Relaxed structures: Fm-3m HoTe(100) on Fm-3m LaS(100)

1 cell of HoTe(100) on 1 of LaS(100), with [01-1] along [011]; the film is strained by −3.7% and −3.7% in the plane and +0.5% along its normal. The learned potential PET-MAD placed the film on the substrate, for up to three pairs of terminations. DFT then relaxed up to 6 Å on each side of the interface, with the rest of the substrate held and the rest of the film rigid, and the same atoms of each slab alone.

The interface (4 Ho, 4 La, 4 S and 4 Te atoms), relaxed in r2SCAN+rVV10:
16
Lattice="4.1477 0 0 0 4.1477 0 0 0 35.84" pbc="T T F"
S 4.146 0.006 6.742
La 2.072 2.08 6.989
La 0 0.004 9.787
S 2.072 2.078 9.795
S 0.003 0.002 12.707
La 2.077 2.076 12.713
La 0.008 0.001 15.622
S 2.082 2.075 15.624
Ho 2.084 2.073 18.282
Te 0.011 4.147 18.9
Te 2.085 2.072 21.647
Ho 0.012 4.146 22.019
Te 0.006 4.144 25.007
Ho 2.081 2.068 25.889
Ho 0.008 4.144 28.102
Te 2.082 2.072 29.011

The strained slab of Fm-3m HoTe(100) alone (4 Ho and 4 Te atoms), relaxed in r2SCAN+rVV10:
8
Lattice="4.1477 0 0 0 4.1477 0 0 0 24" pbc="T T F"
Te 0.008 4.137 6.86
Ho 2.081 2.064 7.696
Ho 0.007 4.138 9.981
Te 2.08 2.064 10.719
Te 0.004 4.141 13.286
Ho 2.079 2.065 14.168
Ho 0.006 4.141 16.381
Te 2.08 2.068 17.29
